Relaxed point defects in Sr2CdP2 (Cmc21)

Each is one defect in a periodic cell, named by the atoms that it adds and removes. Nearby atoms may have rearranged, and its site needn't be the most stable one. Unless it was free, the lattice is the bulk crystal's, which may come from another functional.

P in place of one Sr atom (Cd10P21Sr19, charge +2, atomic moments summing to 0.5 μB), loosely relaxed in r2SCAN+rVV10:
50
Lattice="-2.1648 -8.2477 -7.4792 2.1648 -8.2477 7.4792 -8.6593 0 7.4792" pbc="T T T"
Sr -2.167 -8.784 -3.729
Cd -4.357 -6.668 -2.576
P -2.169 -5.375 -2.006
P -4.42 -9.268 -1.488
Sr -2.223 -11.563 -1.156
Sr -2.182 -7.631 -0.017
Sr -6.518 -7.595 0.081
Cd -0.005 -9.891 1.136
Cd -4.339 -9.838 1.177
Cd -8.753 -9.738 1.299
Cd -2.062 -1.486 1.286
P -6.522 -11.115 1.84
P -2.145 -11.135 1.84
P -4.292 -2.837 1.79
P 0.009 -2.917 1.912
P -4.307 -7.24 2.245
P -0.003 -7.224 2.202
P -2.269 -15.501 2.306
Sr 0.008 -13.383 2.264
P -8.57 -7.242 2.297
Sr -4.283 -13.097 2.588
Sr -6.47 -4.884 2.618
Sr -2.207 -4.861 2.556
Sr -2.16 -8.85 3.72
Sr -6.468 -8.883 3.775
Sr -4.349 -0.626 3.755
Cd -6.392 -14.796 4.769
Cd -0.094 -6.539 4.758
Cd -4.326 -6.67 4.914
Cd -8.624 -6.645 4.888
P -4.326 -13.587 5.61
P -6.476 -5.352 5.646
P -2.182 -5.352 5.585
P -8.661 -14.037 5.858
P -8.655 -9.33 5.967
P -4.23 -9.266 5.976
P 0.35 -8.988 6.129
P -6.827 -0.756 6.117
Sr -2.161 -11.673 6.313
Sr -6.462 -11.613 6.353
Sr -8.686 -3.432 6.373
Sr -4.3 -3.413 6.387
Sr -6.492 -7.697 7.473
Sr -2.131 -7.603 7.542
Cd -4.317 -9.869 8.618
P -6.484 -11.144 9.315
P -4.342 -7.22 9.699
Sr -6.484 -4.904 9.959
Sr -6.501 -8.828 11.126
P -6.484 -7.856 14.228

P in place of one Sr atom (Cd10P21Sr19, charge -2, atomic moments summing to 0.5 μB), loosely relaxed in r2SCAN+rVV10:
50
Lattice="-2.1648 -8.2477 -7.4792 2.1648 -8.2477 7.4792 -8.6593 0 7.4792" pbc="T T T"
Sr -2.18 -8.783 -3.823
Cd -4.327 -6.658 -2.618
P -2.227 -5.46 -1.693
P -4.356 -9.323 -1.556
Sr -2.234 -11.607 -1.422
Sr -2.193 -7.788 -0.007
Sr -6.51 -7.699 -0.012
Cd -0.1 -9.953 1
Cd -4.367 -9.968 1.109
Cd -8.821 -9.78 1.075
Cd -2.038 -1.523 1.082
Sr -0.08 -13.706 1.321
P -2.189 -11.29 1.672
P -4.305 -2.925 1.803
P -6.551 -11.187 1.868
P -0.008 -2.96 1.939
P -2.285 -15.569 2.239
P -0.001 -7.396 2.221
P -8.608 -7.286 2.189
P -4.328 -7.324 2.2
Sr -4.362 -13.243 2.543
Sr -2.174 -5.003 2.461
Sr -6.503 -4.919 2.601
Sr -2.15 -9.025 3.691
Sr -6.537 -8.837 3.69
Sr -4.353 -0.677 3.743
Cd -8.741 -6.538 4.794
Cd -4.314 -6.749 4.869
Cd 0.05 -6.836 5.017
Cd -6.607 -15.082 5.057
P -4.388 -13.697 5.535
P -2.174 -5.451 5.504
P -8.705 -13.663 5.589
P -6.482 -5.462 5.595
Sr -6.518 -11.626 5.924
P -0.078 -9.382 5.931
P -8.683 -9.312 5.86
P -4.347 -9.326 5.911
P -6.452 -1.158 5.92
Sr -2.176 -11.683 6.309
Sr -8.691 -3.395 6.35
Sr -4.356 -3.431 6.329
Sr -6.541 -7.744 7.461
Sr -2.168 -7.708 7.455
Cd -4.28 -9.869 8.592
P -6.503 -11.208 8.897
P -4.383 -7.328 9.699
Sr -6.525 -5.017 10.046
P -7.22 -11.997 10.793
Sr -6.502 -9.058 11.248

P in place of one Cd atom (Cd9P21Sr20, charge +3), relaxed in r2SCAN+rVV10:
50
Lattice="-2.1648 -8.2477 -7.4792 2.1648 -8.2477 7.4792 -8.6593 0 7.4792" pbc="T T T"
Sr -2.175 -8.798 -3.69
Cd -4.346 -6.649 -2.583
P -2.175 -5.335 -1.92
P -4.323 -9.266 -1.521
Sr -2.177 -11.63 -1.365
Sr -6.504 -7.642 0.014
Sr -2.266 -7.58 -0.013
P -0.012 -9.644 1.04
Cd -4.304 -9.792 1.126
Cd -8.64 -9.86 1.201
Cd -2.17 -1.585 1.212
P -1.798 -10.859 1.58
P -6.41 -11.125 1.884
P -4.391 -2.877 1.858
P 0.003 -7.6 2.047
P 0.017 -2.901 1.956
P -2.167 -15.462 2.231
P -4.328 -7.232 2.245
P -8.648 -7.234 2.29
Sr -4.337 -13.199 2.578
Sr -0.019 -13.172 2.565
Sr -6.474 -4.928 2.561
Sr -2.216 -4.884 2.568
Sr -2.161 -8.885 3.806
Sr -6.467 -8.831 3.778
Sr -4.335 -0.63 3.782
Cd -6.478 -14.96 4.923
Cd -4.321 -6.671 4.907
Cd -8.653 -6.53 4.898
Cd -0.001 -6.741 5.119
P -8.674 -13.68 5.486
P -2.159 -5.42 5.543
P -4.339 -13.624 5.569
P -6.484 -5.343 5.567
P -4.335 -9.291 5.955
P 0.005 -9.299 6.013
P -6.49 -1.043 6.01
Sr -6.506 -11.652 6.172
P -8.653 -9.304 6.251
Sr -4.316 -3.357 6.32
Sr -2.184 -11.626 6.371
Sr -8.663 -3.353 6.425
Sr -8.629 -15.895 7.524
Sr -2.187 -7.67 7.521
Sr -6.397 -7.602 7.467
Cd -4.374 -9.811 8.623
P -6.867 -10.865 9.091
P -4.334 -7.257 9.729
Sr -6.421 -4.917 9.997
Sr -6.485 -8.884 11.299

P in place of one Cd atom (Cd9P21Sr20, charge +1), relaxed in r2SCAN+rVV10:
50
Lattice="-2.1648 -8.2477 -7.4792 2.1648 -8.2477 7.4792 -8.6593 0 7.4792" pbc="T T T"
Sr -2.156 -8.824 -3.684
Cd -4.305 -6.694 -2.555
P -2.155 -5.389 -1.922
P -4.304 -9.257 -1.509
Sr -2.2 -11.652 -1.285
Sr -0.008 -15.97 0.036
Sr -6.483 -7.63 0.001
Sr -2.012 -7.648 0.117
P 0.018 -9.97 0.748
Cd -4.286 -9.77 1.121
Cd -8.618 -9.843 1.185
Cd -2.197 -1.591 1.192
P -1.851 -10.96 1.587
P -4.415 -2.868 1.843
P -6.394 -11.113 1.878
P 0.009 -2.814 1.886
P -2.173 -15.492 2.238
P -4.302 -7.211 2.239
P -8.637 -7.253 2.257
P -0.009 -6.917 2.41
Sr -4.319 -13.21 2.493
Sr -0.019 -13.205 2.486
Sr -6.477 -4.929 2.556
Sr -2.173 -4.823 2.69
Sr -2.066 -8.812 3.749
Sr -6.448 -8.829 3.777
Sr -4.35 -0.612 3.771
Cd -8.652 -6.532 4.82
Cd -6.521 -14.961 4.916
Cd -4.328 -6.689 4.969
Cd -0.007 -6.58 4.993
P -4.308 -13.657 5.505
P -6.513 -5.4 5.596
P -8.632 -13.654 5.703
P -2.224 -5.37 5.701
P -4.331 -9.275 5.95
P -8.635 -9.556 5.989
P -0.012 -9.297 5.993
P -6.503 -1.05 5.97
Sr -6.434 -11.681 6.161
Sr -2.17 -11.626 6.342
Sr -4.354 -3.358 6.349
Sr -8.675 -3.365 6.405
Sr -2.185 -7.689 7.51
Sr -6.658 -7.651 7.62
Cd -4.393 -9.792 8.595
P -6.77 -11.024 9.061
P -4.368 -7.245 9.716
Sr -6.493 -4.825 10.164
Sr -6.615 -8.832 11.202

P in place of one Cd atom (Cd9P21Sr20, charge +2, atomic moments summing to 0.5 μB), relaxed in r2SCAN+rVV10:
50
Lattice="-2.1648 -8.2477 -7.4792 2.1648 -8.2477 7.4792 -8.6593 0 7.4792" pbc="T T T"
Sr -2.16 -8.808 -3.679
Cd -4.32 -6.684 -2.559
P -2.163 -5.373 -1.924
P -4.303 -9.26 -1.507
Sr -2.202 -11.656 -1.303
Sr -0.007 -15.941 0.031
Sr -6.495 -7.636 -0.003
Sr -2.096 -7.615 0.083
P 0.008 -9.967 0.849
Cd -4.307 -9.771 1.121
Cd -8.63 -9.853 1.187
Cd -2.183 -1.592 1.199
P -1.846 -10.951 1.603
P -4.402 -2.868 1.837
P -6.404 -11.113 1.89
P 0.013 -2.849 1.927
P -2.176 -15.488 2.24
P -4.32 -7.226 2.241
P -8.638 -7.248 2.262
P -0.004 -7.02 2.313
Sr -4.331 -13.21 2.519
Sr -0.028 -13.22 2.507
Sr -6.456 -4.926 2.55
Sr -2.199 -4.846 2.658
Sr -6.458 -8.827 3.787
Sr -2.097 -8.831 3.757
Sr -4.345 -0.627 3.778
Cd -8.651 -6.472 4.801
Cd -6.511 -14.962 4.92
Cd -4.322 -6.686 4.955
Cd -0.003 -6.634 4.971
P -4.318 -13.648 5.522
P -8.648 -13.652 5.633
P -6.499 -5.382 5.579
P -2.202 -5.384 5.65
P -4.333 -9.275 5.949
P -0.006 -9.294 5.987
P -6.503 -1.048 5.982
P -8.645 -9.48 6.142
Sr -6.448 -11.672 6.163
Sr -2.174 -11.622 6.339
Sr -4.34 -3.358 6.347
Sr -8.669 -3.357 6.419
Sr -2.171 -7.681 7.503
Sr -6.571 -7.625 7.57
Cd -4.372 -9.79 8.592
P -6.798 -10.992 9.084
P -4.353 -7.256 9.719
Sr -6.455 -4.864 10.111
Sr -6.571 -8.855 11.229

Sr in place of one P atom (Cd10P19Sr21, charge +1), relaxed in r2SCAN+rVV10:
50
Lattice="-2.1648 -8.2477 -7.4792 2.1648 -8.2477 7.4792 -8.6593 0 7.4792" pbc="T T T"
Sr -2.216 -8.816 -3.714
Cd -4.337 -6.57 -2.656
P -2.173 -5.198 -2.082
P -4.31 -9.197 -1.477
Sr -2.168 -11.563 -1.185
Sr -2.187 -7.46 -0.06
Sr -0.162 -16.167 -0.039
Sr -6.528 -7.665 0.032
Cd -2.213 -1.934 0.815
Cd -0.029 -9.63 1.1
Cd -8.652 -9.846 1.24
Cd -4.288 -9.775 1.16
P -6.435 -11.085 1.836
P -2.062 -11.01 1.987
Sr -0.016 -13.365 2.074
P 0.013 -7.069 2.126
P -4.402 -2.91 2.063
P 0.059 -2.889 2.075
P -2.182 -15.491 2.218
P -8.679 -7.265 2.19
P -4.385 -7.101 2.175
Sr -4.286 -13.093 2.571
Sr -6.596 -4.857 2.611
Sr -2.138 -4.808 2.724
Sr -2.348 -8.533 3.65
Sr -6.462 -8.813 3.765
Sr -4.297 -0.557 3.79
Sr 0.045 -10.651 4.351
Cd -8.678 -6.636 4.821
Cd -4.322 -6.545 4.947
Cd 0.013 -6.92 4.991
Cd -6.492 -14.865 5.068
P -6.489 -5.396 5.542
P -4.367 -13.625 5.605
P -2.129 -5.37 5.628
P -8.67 -13.647 5.768
P -4.242 -9.309 5.995
P -8.655 -9.201 5.951
P -6.583 -1.091 5.976
Sr -4.31 -3.331 6.288
Sr -6.528 -11.533 6.359
Sr -2.393 -11.81 6.658
Sr -8.46 -3.681 6.754
Sr -2.059 -7.7 7.487
Sr -6.437 -7.578 7.491
Cd -4.306 -9.793 8.713
P -6.594 -10.996 9.434
P -4.234 -7.136 9.692
Sr -6.416 -4.815 10.25
Sr -6.281 -8.55 11.122

Sr in place of one P atom (Cd10P19Sr21, charge +3), loosely relaxed in r2SCAN+rVV10:
50
Lattice="-2.1648 -8.2477 -7.4792 2.1648 -8.2477 7.4792 -8.6593 0 7.4792" pbc="T T T"
Sr -2.148 -8.811 -3.709
Cd -4.188 -6.589 -2.597
P -4.286 -9.218 -1.453
Sr -2.21 -11.5 -1.268
Sr -0.058 -16.338 -0.033
Sr -2.168 -7.552 0.038
Sr -6.46 -7.633 0.053
Cd -0.013 -9.779 1.145
Sr 0.005 -13.454 1.234
Cd -4.305 -9.834 1.222
Cd -8.568 -9.859 1.301
Cd -2.207 -1.778 1.293
P -2.076 -11.189 1.865
P -6.43 -11.151 1.952
P -4.389 -2.909 2.043
P 0.041 -2.926 2.002
P -2.127 -15.537 2.202
P -8.685 -7.239 2.203
P -4.314 -7.224 2.271
P -0.009 -7.235 2.283
Sr -4.294 -13.197 2.535
Sr -6.547 -4.923 2.632
Sr -2.195 -4.915 2.74
Sr -6.5 -8.784 3.803
Sr -2.232 -8.842 3.801
Sr -4.28 -0.573 3.848
Sr -0.021 -11.992 4
Cd -8.796 -6.557 4.889
Cd -0.023 -6.591 4.868
Cd -6.462 -14.982 4.986
Cd -4.326 -6.667 4.967
P -4.279 -13.674 5.536
P -6.51 -5.399 5.587
P -8.659 -13.777 5.73
P -2.152 -5.429 5.712
P -0.027 -9.72 5.961
P -8.677 -9.218 5.998
P -6.439 -1.1 6.03
P -4.344 -9.268 6.063
Sr -6.453 -11.524 6.176
Sr -4.283 -3.375 6.358
Sr -2.466 -11.607 6.638
Sr -8.38 -3.439 6.599
Sr -6.509 -7.601 7.543
Sr -2.141 -7.74 7.569
Cd -4.389 -9.816 8.795
P -6.592 -11.198 9.352
P -4.33 -7.27 9.773
Sr -6.419 -4.919 10.161
Sr -6.458 -8.839 11.271

Sr in place of one P atom (Cd10P19Sr21, charge +5), loosely relaxed in r2SCAN+rVV10:
50
Lattice="-2.1648 -8.2477 -7.4792 2.1648 -8.2477 7.4792 -8.6593 0 7.4792" pbc="T T T"
Sr -2.006 -8.826 -3.682
Cd -4.252 -6.713 -2.722
P -2.196 -5.209 -1.992
P -4.279 -9.175 -1.544
Sr -2.099 -11.493 -1.097
Sr -6.607 -7.665 -0.015
Sr -2.015 -7.607 -0.05
Sr -4.363 -4.896 0.061
Cd -4.303 -9.7 1.107
Cd -8.627 -9.792 1.194
Cd 0.067 -9.778 1.173
Cd -2.096 -1.531 1.624
P -6.418 -10.995 1.787
P 0.058 -2.825 1.843
P -2.134 -10.938 1.919
P -4.277 -2.751 1.961
P -2.12 -15.451 2.135
Sr -4.384 -13.175 2.228
P 0.093 -7.13 2.24
P -4.341 -6.979 2.151
P -8.611 -7.155 2.256
Sr 0.116 -13.118 2.419
Sr -6.591 -4.753 2.833
Sr -2.06 -4.696 2.79
Sr -2.207 -8.373 3.572
Sr -6.422 -8.762 3.731
Sr -4.389 -0.486 3.827
Cd 0.125 -6.284 4.718
Cd -6.51 -14.823 4.839
Sr -2.41 -11.421 4.838
Cd -8.6 -6.608 4.932
Cd -4.321 -6.529 4.995
P -4.282 -13.633 5.398
P -8.6 -13.555 5.616
P -2.07 -5.409 5.714
P -6.458 -5.33 5.725
P -4.16 -9.201 5.867
P -8.564 -9.198 5.977
P -6.624 -0.986 5.966
Sr -6.44 -11.545 6.246
Sr -4.281 -3.267 6.28
Sr -8.55 -3.438 6.406
Sr -2.133 -7.746 7.543
Sr -6.407 -7.648 7.509
Sr -8.551 -15.802 7.565
Cd -4.27 -9.893 8.538
P -6.443 -11.06 9.249
P -4.278 -7.204 9.654
Sr -6.346 -4.811 9.961
Sr -6.365 -8.78 11.12

Sr in place of one P atom (Cd10P19Sr21, charge -1), loosely relaxed in r2SCAN+rVV10:
50
Lattice="-2.1648 -8.2477 -7.4792 2.1648 -8.2477 7.4792 -8.6593 0 7.4792" pbc="T T T"
Sr -2.198 -8.79 -3.72
Cd -4.321 -6.528 -2.656
P -2.162 -5.217 -2.015
P -4.295 -9.151 -1.496
Sr -2.146 -11.544 -1.23
Sr -0.17 -16.149 -0.068
Sr -6.502 -7.583 0.026
Sr -2.16 -7.489 -0.04
Cd -2.255 -1.916 0.872
Cd -4.3 -9.787 1.111
Cd -0.011 -9.679 1.123
Cd -8.635 -9.799 1.247
P -6.441 -11.077 1.832
P -2.086 -11.022 1.877
P 0.07 -2.872 2.055
P -2.167 -15.459 2.21
Sr -0.006 -13.295 2.189
P -8.678 -7.226 2.212
P -4.379 -7.075 2.17
P 0.007 -7.13 2.171
P -4.393 -2.911 2.22
Sr -4.28 -13.081 2.53
Sr -6.604 -4.845 2.667
Sr -2.113 -4.823 2.707
Sr -2.372 -8.621 3.65
Sr -6.434 -8.789 3.771
Sr -4.292 -0.486 3.805
Sr -0.141 -10.573 4.689
Cd -8.656 -6.625 4.877
Cd -4.305 -6.533 4.929
Cd -6.52 -14.865 5.022
Cd -0.015 -6.929 5.012
P -4.385 -13.61 5.54
P -6.459 -5.374 5.596
P -2.128 -5.333 5.637
P -8.681 -13.631 5.713
P -8.646 -9.188 5.929
P -4.282 -9.285 6.025
P -6.473 -1.004 6.022
Sr -4.311 -3.284 6.234
Sr -6.524 -11.525 6.338
Sr -8.444 -3.54 6.636
Sr -2.446 -11.848 6.749
Sr -2.093 -7.698 7.486
Sr -6.436 -7.599 7.51
Cd -4.31 -9.861 8.739
P -6.584 -11.043 9.411
P -4.26 -7.164 9.714
Sr -6.436 -4.85 10.189
Sr -6.321 -8.685 11.185

Sr in place of one P atom (Cd10P19Sr21, charge -3), loosely relaxed in r2SCAN+rVV10:
50
Lattice="-2.1648 -8.2477 -7.4792 2.1648 -8.2477 7.4792 -8.6593 0 7.4792" pbc="T T T"
Sr -2.207 -8.714 -3.682
Cd -4.016 -6.102 -2.794
P -4.306 -9.378 -1.401
Sr -2.184 -11.504 -1.268
Sr -2.207 -7.411 -0.163
Sr -0.056 -16.338 -0.028
Sr -6.402 -7.619 0.009
Cd -2.212 -2.083 1.027
Cd -0.086 -9.775 1.069
Cd -4.274 -9.871 1.205
Cd -8.526 -9.854 1.309
Sr -0.038 -13.441 1.456
P -2.065 -11.205 1.839
P -2.157 -15.6 2.093
P -6.418 -11.164 2.065
P -8.659 -7.288 2.097
P -4.448 -2.898 2.118
P 0.102 -2.891 2.099
P -4.299 -7.241 2.275
P -0.008 -7.231 2.257
Sr -4.224 -13.172 2.596
Sr -2.163 -4.946 2.659
Sr -6.672 -4.853 2.751
Sr -2.201 -8.921 3.771
Sr -6.555 -8.681 3.828
Sr -4.178 -0.485 3.857
Sr 0.068 -11.926 4.272
Cd -8.965 -6.258 4.822
Cd -6.551 -15.015 5.05
Cd -0.006 -6.753 4.962
Cd -4.222 -6.684 4.987
P -4.455 -13.696 5.536
P -6.345 -5.483 5.638
P -2.092 -5.406 5.685
P -8.707 -13.747 5.806
P -0.057 -9.505 5.935
P -8.693 -9.214 5.943
P -4.34 -9.316 6.037
P -6.431 -1.151 5.989
Sr -6.525 -11.551 6.168
Sr -4.242 -3.391 6.375
Sr -2.507 -11.785 6.679
Sr -8.29 -3.585 6.709
Sr -2.125 -7.759 7.531
Sr -6.538 -7.657 7.516
Cd -4.39 -9.818 8.782
P -6.639 -11.151 9.226
P -4.348 -7.266 9.776
Sr -6.443 -4.951 10.229
Sr -6.478 -8.955 11.271

Sr in place of one P atom (Cd10P19Sr21, charge +2, atomic moments summing to 0.4 μB), loosely relaxed in r2SCAN+rVV10:
50
Lattice="-2.1648 -8.2477 -7.4792 2.1648 -8.2477 7.4792 -8.6593 0 7.4792" pbc="T T T"
Sr -2.146 -8.758 -3.699
Cd -4.182 -6.46 -2.575
P -4.281 -9.226 -1.449
Sr -2.209 -11.496 -1.263
Sr -0.054 -16.354 -0.039
Sr -6.459 -7.635 0.037
Sr -2.163 -7.503 -0.022
Cd -0.03 -9.779 1.137
Sr 0.001 -13.47 1.249
Cd -4.293 -9.83 1.214
Cd -8.559 -9.857 1.301
Cd -2.211 -1.772 1.294
P -2.076 -11.207 1.867
P -6.425 -11.146 1.974
P -4.39 -2.911 2.04
P 0.046 -2.912 2.014
P -2.137 -15.553 2.183
P -8.675 -7.254 2.176
P -4.3 -7.227 2.262
P -0.015 -7.236 2.277
Sr -4.289 -13.195 2.56
Sr -6.55 -4.927 2.645
Sr -2.191 -4.913 2.742
Sr -2.224 -8.871 3.795
Sr -6.517 -8.749 3.811
Sr -4.259 -0.558 3.857
Sr -0.018 -12.015 4.034
Cd -0.024 -6.618 4.872
Cd -8.819 -6.445 4.908
Cd -6.496 -14.991 4.995
Cd -4.286 -6.672 4.968
P -4.378 -13.674 5.549
P -6.429 -5.421 5.588
P -8.684 -13.785 5.734
P -2.128 -5.436 5.71
P -0.026 -9.722 5.965
P -8.675 -9.233 6
P -6.438 -1.123 6.013
P -4.346 -9.282 6.058
Sr -6.485 -11.524 6.172
Sr -4.265 -3.374 6.372
Sr -2.496 -11.651 6.62
Sr -8.346 -3.478 6.609
Sr -6.51 -7.608 7.532
Sr -2.143 -7.752 7.559
Cd -4.389 -9.826 8.789
P -6.598 -11.199 9.346
P -4.331 -7.278 9.769
Sr -6.42 -4.927 10.161
Sr -6.464 -8.858 11.26

Sr in place of one P atom (Cd10P19Sr21, charge +4, atomic moments summing to 0.3 μB), loosely relaxed in r2SCAN+rVV10:
50
Lattice="-2.1648 -8.2477 -7.4792 2.1648 -8.2477 7.4792 -8.6593 0 7.4792" pbc="T T T"
Sr -2.154 -8.816 -3.712
Cd -4.403 -6.712 -2.637
P -4.282 -9.19 -1.461
Sr -2.218 -11.5 -1.272
Sr -0.072 -16.333 -0.036
Sr -6.471 -7.625 0.071
Sr -2.171 -7.533 0.051
Sr -0.005 -13.436 1.208
Cd -4.298 -9.828 1.223
Cd -0.009 -9.756 1.153
Cd -8.576 -9.856 1.321
Cd -2.205 -1.796 1.286
P -6.43 -11.153 1.931
P -2.07 -11.175 1.862
P -4.393 -2.927 1.996
P 0.041 -2.918 2.017
P -2.129 -15.523 2.23
P -8.696 -7.219 2.235
P -4.313 -7.224 2.27
P -0.003 -7.217 2.28
Sr -4.297 -13.189 2.533
Sr -6.54 -4.914 2.62
Sr -2.198 -4.911 2.752
Sr -6.432 -8.842 3.787
Sr -2.217 -8.826 3.797
Sr -4.344 -0.656 3.829
Sr -0.014 -11.999 3.981
Cd -8.581 -6.692 4.862
Cd -0.019 -6.578 4.866
Cd -6.458 -14.985 4.989
Cd -4.314 -6.668 4.966
P -4.308 -13.638 5.565
P -6.487 -5.375 5.59
P -8.655 -13.772 5.727
P -2.151 -5.426 5.721
P -0.026 -9.734 5.958
P -8.679 -9.189 5.997
P -4.345 -9.255 6.065
P -6.438 -1.082 6.058
Sr -6.474 -11.517 6.193
Sr -4.278 -3.37 6.378
Sr -2.478 -11.574 6.602
Sr -8.358 -3.409 6.613
Sr -2.143 -7.733 7.583
Sr -6.49 -7.583 7.556
Cd -4.401 -9.819 8.783
P -6.6 -11.192 9.352
P -4.324 -7.274 9.785
Sr -6.413 -4.914 10.173
Sr -6.46 -8.834 11.277

Sr in place of one P atom (Cd10P19Sr21, charge -2, atomic moments summing to 0.3 μB), loosely relaxed in r2SCAN+rVV10:
50
Lattice="-2.1648 -8.2477 -7.4792 2.1648 -8.2477 7.4792 -8.6593 0 7.4792" pbc="T T T"
Sr -2.192 -8.708 -3.692
Cd -4.057 -6.137 -2.79
P -4.292 -9.327 -1.42
Sr -2.188 -11.504 -1.264
Sr -2.197 -7.36 -0.143
Sr -0.059 -16.347 -0.026
Sr -6.413 -7.619 0.011
Cd -2.212 -2.067 1.047
Cd -0.093 -9.762 1.084
Cd -4.266 -9.849 1.197
Cd -8.526 -9.847 1.299
Sr -0.038 -13.472 1.434
P -2.069 -11.214 1.868
P -6.414 -11.158 2.02
P -2.162 -15.611 2.103
P -8.65 -7.284 2.105
P -4.442 -2.904 2.103
P 0.105 -2.88 2.082
P -4.304 -7.233 2.27
P -0.005 -7.232 2.264
Sr -4.259 -13.187 2.579
Sr -6.643 -4.871 2.739
Sr -2.161 -4.941 2.675
Sr -2.21 -8.897 3.773
Sr -6.542 -8.704 3.823
Sr -4.201 -0.501 3.845
Sr 0.08 -11.947 4.235
Cd -8.913 -6.301 4.869
Cd -6.546 -15.006 5.045
Cd -0.011 -6.763 4.969
Cd -4.232 -6.682 4.984
P -4.451 -13.687 5.545
P -6.351 -5.472 5.633
P -2.098 -5.417 5.696
P -8.711 -13.751 5.796
P -0.06 -9.543 5.953
P -4.341 -9.316 6.043
P -8.691 -9.213 5.963
P -6.429 -1.149 5.993
Sr -6.521 -11.548 6.172
Sr -4.239 -3.38 6.364
Sr -2.478 -11.771 6.673
Sr -8.323 -3.566 6.691
Sr -2.134 -7.764 7.541
Sr -6.528 -7.65 7.52
Cd -4.396 -9.83 8.782
P -6.646 -11.165 9.251
P -4.356 -7.27 9.777
Sr -6.441 -4.94 10.222
Sr -6.472 -8.942 11.271

Cd in place of one P atom (Cd11P19Sr20, charge -1), relaxed in r2SCAN+rVV10:
50
Lattice="-2.1648 -8.2477 -7.4792 2.1648 -8.2477 7.4792 -8.6593 0 7.4792" pbc="T T T"
Sr -2.16 -8.752 -3.714
Cd -4.295 -6.493 -2.614
P -4.327 -9.262 -1.533
Cd -2.167 -5.131 -1.461
Sr -2.169 -11.597 -1.258
Sr -0.017 -15.939 0.004
Sr -2.144 -7.71 -0.03
Sr -6.457 -7.592 -0.021
Cd -4.338 -9.854 1.13
Cd 0.018 -9.872 1.122
Cd -2.178 -1.676 1.134
Cd -8.603 -9.78 1.213
P -6.477 -11.152 1.837
P -2.151 -11.156 1.769
P -4.371 -2.861 1.934
P 0.066 -2.834 1.931
P -2.179 -15.504 2.151
P -4.304 -7.272 2.207
P 0.004 -7.29 2.221
P -8.63 -7.229 2.173
Sr -2.141 -4.914 2.415
Sr -4.32 -13.154 2.538
Sr -0.012 -13.206 2.556
Sr -6.492 -4.913 2.594
Sr -2.154 -8.931 3.736
Sr -6.485 -8.829 3.748
Sr -4.295 -0.541 3.758
Cd -6.547 -14.926 4.896
Cd -4.268 -6.66 4.864
Cd -0.01 -6.721 4.885
Cd -8.68 -6.538 4.922
P -4.443 -13.62 5.517
P -6.391 -5.386 5.55
P -2.131 -5.384 5.519
P -8.704 -13.661 5.58
P 0 -9.401 5.945
P -8.629 -9.291 5.945
P -4.354 -9.242 5.979
P -6.452 -1.003 5.956
Sr -6.558 -11.617 6.292
Sr -4.27 -3.35 6.263
Sr -2.443 -11.561 6.453
Sr -8.4 -3.3 6.46
Sr -6.512 -7.609 7.472
Sr -2.158 -7.646 7.464
Cd -4.364 -9.793 8.712
P -6.497 -11.174 9.306
P -4.348 -7.233 9.692
Sr -6.489 -4.907 10.066
Sr -6.51 -8.908 11.232

Cd in place of one P atom (Cd11P19Sr20, charge -3), relaxed in r2SCAN+rVV10:
50
Lattice="-2.1648 -8.2477 -7.4792 2.1648 -8.2477 7.4792 -8.6593 0 7.4792" pbc="T T T"
Sr -2.153 -8.706 -3.678
Cd -4.253 -6.465 -2.537
P -4.351 -9.363 -1.528
Cd -2.157 -5.08 -1.528
Sr -2.17 -11.599 -1.287
Sr -0.011 -15.856 0.026
Sr -2.163 -7.76 -0.021
Sr -6.429 -7.589 -0.035
Cd -4.356 -9.89 1.125
Cd 0.01 -9.914 1.087
Cd -2.169 -1.643 1.14
Cd -8.617 -9.778 1.202
P -2.167 -11.169 1.734
P -6.494 -11.168 1.872
P -4.368 -2.854 1.946
P 0.059 -2.818 1.961
P -2.182 -15.499 2.16
P -4.317 -7.305 2.239
P 0.01 -7.324 2.237
P -8.611 -7.228 2.161
Sr -2.148 -4.953 2.334
Sr -4.289 -13.163 2.561
Sr -6.516 -4.898 2.635
Sr 0.004 -13.119 2.674
Sr -2.13 -8.974 3.751
Sr -6.518 -8.819 3.756
Sr -4.277 -0.528 3.768
Cd -6.56 -14.935 4.877
Cd -4.263 -6.677 4.871
Cd -0.007 -6.715 4.905
Cd -8.704 -6.459 4.974
P -8.696 -13.631 5.532
P -4.453 -13.631 5.499
P -2.135 -5.37 5.491
P -6.373 -5.392 5.591
P -8.631 -9.369 5.932
P -4.335 -9.251 5.964
P 0.011 -9.286 5.973
P -6.458 -1.008 5.953
Sr -6.531 -11.628 6.261
Sr -4.283 -3.365 6.275
Sr -2.373 -11.588 6.441
Sr -8.479 -3.279 6.445
Sr -2.151 -7.628 7.45
Sr -6.549 -7.642 7.46
Cd -4.339 -9.792 8.678
P -6.471 -11.158 9.233
P -4.353 -7.237 9.674
Sr -6.513 -4.919 10.032
Sr -6.528 -8.952 11.24
